Relaxed point defects in Al2SbAs (P-4m2)

Each is one defect in a periodic cell, named by the atoms that it adds and removes. Nearby atoms may have rearranged, and its site needn't be the most stable one. Unless it was free, the lattice is the bulk crystal's, which may come from another functional.

One interstitial P atom (Al24As12PSb12, charge -3), relaxed in r2SCAN+rVV10:
49
Lattice="-4.1769 -8.3538 -5.9204 4.1769 -8.3538 5.9204 -8.3538 4.1769 5.9204" pbc="T T T"
Al -4.159 -6.4 -4.204
P -4.134 -8.363 -2.976
As -6.434 -6.138 -2.969
Al -6.096 -8.392 -1.729
Al -2.216 -8.324 -1.682
Al -2.015 -12.596 -1.586
Al -6.361 -4.174 -1.562
Al -2.038 -4.055 -1.551
Sb -8.239 -8.381 -0.103
Sb -4.181 -12.457 -0.035
Sb -0.095 -8.34 -0.02
Sb -4.21 -4.238 -0.026
Sb 0.021 -12.637 0.068
Sb -8.436 -4.168 0.06
Sb -4.175 -8.337 0.212
Al -0.046 -10.469 1.541
Al -0.013 -6.22 1.538
Al -8.277 -6.35 1.575
Al -4.224 -2.159 1.564
Al -8.353 -2.027 1.618
Al -4.154 -10.42 1.68
Al -4.142 -6.253 1.704
Al 0.041 -1.955 1.701
As 2.017 -10.419 2.916
As -2.215 -2.269 2.922
As -2.058 -10.461 3.004
As -6.269 -10.45 2.959
As -10.252 -6.423 2.983
As -2.026 -6.274 2.987
As -6.239 -6.237 3.006
As -6.273 -2.087 2.966
As -10.316 -1.866 3.016
Al -6.302 -12.564 4.245
Al 2.082 -8.33 4.194
Al -6.276 -8.36 4.329
Al -2.035 -8.359 4.309
Al -2.131 -4.213 4.333
Al -6.247 -0.005 4.338
Al -6.321 -4.156 4.359
Sb 0.05 -8.364 5.914
Sb -4.143 -8.345 5.877
Sb -4.212 -4.198 5.946
Sb -8.312 0.113 5.971
Al -4.232 -6.286 7.525
Al -0.053 -6.208 7.456
Al -4.174 -2.07 7.494
As -2.113 -6.312 8.831
As -6.292 -2.073 8.818
Sb -4.211 -4.175 11.634

One interstitial P atom (Al24As12PSb12, charge -1), loosely relaxed in r2SCAN+rVV10:
49
Lattice="-4.1769 -8.3538 -5.9204 4.1769 -8.3538 5.9204 -8.3538 4.1769 5.9204" pbc="T T T"
Sb -4.183 -8.329 -5.861
As -6.416 -6.274 -2.98
P -2.938 -6.582 -2.224
Al -2.111 -4.234 -1.718
Al -2.096 -12.553 -1.594
Al -6.256 -8.341 -1.604
Al -6.27 -4.203 -1.608
Al -2.171 -8.624 -1.512
Sb -0.042 -12.573 0.041
Sb -8.332 -8.365 0.016
Sb -8.323 -4.202 0.023
Sb -4.164 -4.135 -0.018
Sb -4.243 -8.455 0.109
Al -7.923 -2.043 1.444
Al 0.016 -6.257 1.525
Al 0.006 -2.134 1.543
Al 0.006 -10.442 1.587
Al -8.299 -6.287 1.619
Al -4.158 -6.257 1.551
Al -4.076 -2.07 1.579
Al -0.051 -14.657 1.741
Al -4.243 -10.509 1.679
As -10.05 -1.232 2.09
As -2.097 -10.454 2.948
As -10.436 -6.375 2.905
As -2.047 -6.216 2.885
As 2.075 -6.246 2.942
As -6.307 -10.478 3.039
As 2.051 -10.351 3.01
As -6.222 -6.296 2.984
As -6.067 -2.095 3.016
As -2.024 -2.086 2.961
Al -1.988 -8.307 4.2
Al 2.11 -8.28 4.326
Al -6.232 -4.208 4.328
Al -2.086 -4.172 4.313
Al -6.249 0.007 4.341
Al -6.288 -12.544 4.397
Al -6.256 -8.386 4.396
Sb -4.015 -8.275 5.797
Sb -8.39 -0.029 5.838
Sb 0.014 -8.329 5.912
Sb -8.36 -4.198 5.877
Sb -4.163 -4.195 5.945
Sb -0.018 -4.186 5.929
Al -4.237 -6.288 7.546
Al -0.121 -6.265 7.524
Al -4.179 -2.098 7.531
As -2.157 -6.263 8.919

One interstitial P atom (Al24As12PSb12, charge +3), loosely relaxed in r2SCAN+rVV10:
49
Lattice="-4.1769 -8.3538 -5.9204 4.1769 -8.3538 5.9204 -8.3538 4.1769 5.9204" pbc="T T T"
Sb -4.246 -8.32 -5.835
As -2.107 -10.43 -2.887
As -6.34 -6.265 -2.818
Al -2.129 -12.531 -1.553
Al -2.107 -8.307 -1.59
Al -2.107 -4.192 -1.61
Al -6.247 -4.129 -1.557
Al -6.259 -8.387 -1.512
Sb -0.019 -8.314 0.01
Sb -4.172 -4.189 0.03
Sb -0.04 -4.167 0.021
Sb -4.174 -12.525 0.098
Sb 0.005 -12.517 0.05
Sb -8.311 -8.369 0.117
Sb -4.168 -8.343 0.057
Sb -8.371 -4.189 0.056
Al 0.029 -10.377 1.629
Al -4.147 -6.256 1.624
Al -0.058 -6.244 1.627
Al -4.126 -2.114 1.636
Al -4.111 -10.426 1.658
Al -8.399 -6.291 1.706
Al 0.001 -2.12 1.673
Al -0.101 -14.583 1.784
Al -8.262 -2.102 1.805
As -2.042 -10.446 2.991
As 2.076 -10.431 3.006
As -2.106 -6.254 3.031
As 2.016 -6.241 3.01
As -6.245 -6.146 2.956
P -10.44 -2.074 2.959
As -2.073 -2.09 3.026
As -6.265 -10.475 3.09
As -6.169 -2.112 3.072
Al -6.32 -12.755 4.302
Al -2.013 -8.365 4.311
Al 2.03 -8.319 4.322
Al -6.245 -8.169 4.291
Al -6.219 -4.16 4.445
Al -2.06 -4.169 4.384
Al -6.239 -0.06 4.448
As -6.228 -10.46 5.867
Sb -4.113 -8.396 5.97
Sb 0.008 -8.369 5.993
Sb -4.115 -4.184 6.026
Al -4.217 -6.273 7.594
Al 0.003 -6.277 7.562
Al -4.253 -2.101 7.629
As -2.097 -6.419 8.891

One interstitial P atom (Al24As12PSb12, charge -2, atomic moments summing to 0.4 μB), relaxed in r2SCAN+rVV10:
49
Lattice="-4.1769 -8.3538 -5.9204 4.1769 -8.3538 5.9204 -8.3538 4.1769 5.9204" pbc="T T T"
Al -4.171 -6.319 -4.136
P -4.124 -8.373 -2.981
As -6.456 -6.126 -2.975
Al -6.179 -8.389 -1.797
Al -2.127 -8.327 -1.74
Al -1.998 -12.608 -1.575
Al -6.385 -4.141 -1.582
Al -2.03 -4.042 -1.532
Sb -8.246 -8.387 -0.096
Sb -4.227 -4.206 -0.062
Sb -0.057 -8.361 -0.027
Sb 0.034 -12.623 0.079
Sb -4.169 -8.343 0.065
Sb -8.419 -4.162 0.083
Sb 0.048 -4.095 0.068
Al 0.015 -6.255 1.55
Al -0.033 -10.461 1.566
Al -4.179 -10.429 1.599
Al -8.254 -6.356 1.568
Al -4.141 -6.253 1.609
Al -4.251 -2.153 1.555
Al -8.343 -2.016 1.621
Al 0.044 -2.044 1.76
As -2.046 -6.294 2.94
As -2.235 -2.274 2.907
As -6.261 -10.449 2.96
As -2.098 -10.438 2.965
As 2.035 -10.392 2.957
As -10.229 -6.438 2.981
As -6.207 -6.267 2.978
As -6.276 -2.088 2.979
As -10.31 -1.856 3.027
Al -6.292 -12.54 4.313
Al -6.27 -8.364 4.335
Al -2.062 -8.354 4.298
Al 2.077 -8.326 4.292
Al -6.29 -4.179 4.34
Al -2.15 -4.238 4.306
Al -6.25 0 4.345
Sb -0.013 -4.126 5.844
Sb -4.15 -8.333 5.892
Sb 0.001 -8.347 5.932
Sb -4.201 -4.2 5.946
Al -4.232 -6.274 7.539
Al -0.093 -6.187 7.463
Al -4.162 -2.076 7.494
As -6.258 -2.1 8.849
As -2.135 -6.278 8.873
Sb -4.2 -4.182 11.774

One interstitial P atom (Al24As12PSb12, atomic moments summing to 0.5 μB), loosely relaxed in r2SCAN+rVV10:
49
Lattice="-4.1769 -8.3538 -5.9204 4.1769 -8.3538 5.9204 -8.3538 4.1769 5.9204" pbc="T T T"
Sb -4.206 -8.355 -5.864
As -6.51 -6.286 -2.931
P -2.931 -6.624 -2.429
Al -2.098 -4.024 -1.661
Al -2.059 -12.577 -1.562
Al -6.283 -8.374 -1.593
Al -6.305 -4.195 -1.603
Al -2.168 -8.621 -1.532
Sb -8.344 -8.366 0.028
Sb -8.353 -4.186 0.045
Sb -4.174 -4.196 -0.038
Sb 0.023 -12.596 0.072
Sb -4.239 -8.455 0.081
Al -7.856 -2.043 1.446
Al 0.013 -6.263 1.531
Al -0.022 -10.431 1.571
Al -8.292 -6.287 1.622
Al -4.146 -6.294 1.565
Al -4.037 -2.108 1.562
Al 0.042 -2.14 1.578
Al -0.254 -14.684 1.71
Al -4.237 -10.515 1.656
As -9.907 -1.152 2.266
As -2.107 -10.462 2.942
As -10.406 -6.392 2.932
As -2.043 -6.235 2.894
As -6.303 -10.475 3.015
As 2.03 -10.269 2.968
As -6.213 -6.304 2.979
As -6.016 -2.099 3.018
As -2.004 -2.106 2.961
Al -1.995 -8.326 4.201
Al 2.081 -8.245 4.337
Al -6.221 -4.214 4.319
Al -2.066 -4.186 4.312
Al -6.242 0.007 4.334
Al -6.302 -12.523 4.392
Al -6.236 -8.395 4.368
Sb -4.028 -8.282 5.806
Sb -0.006 -8.351 5.921
Sb -8.362 -4.184 5.854
Sb -4.151 -4.191 5.93
Sb 0 -4.205 5.929
Sb -8.366 -0.016 5.86
Al -4.243 -6.27 7.533
Al -0.173 -6.279 7.519
Al -4.181 -2.103 7.524
As -2.189 -6.254 8.931
As -6.274 -2.061 8.856
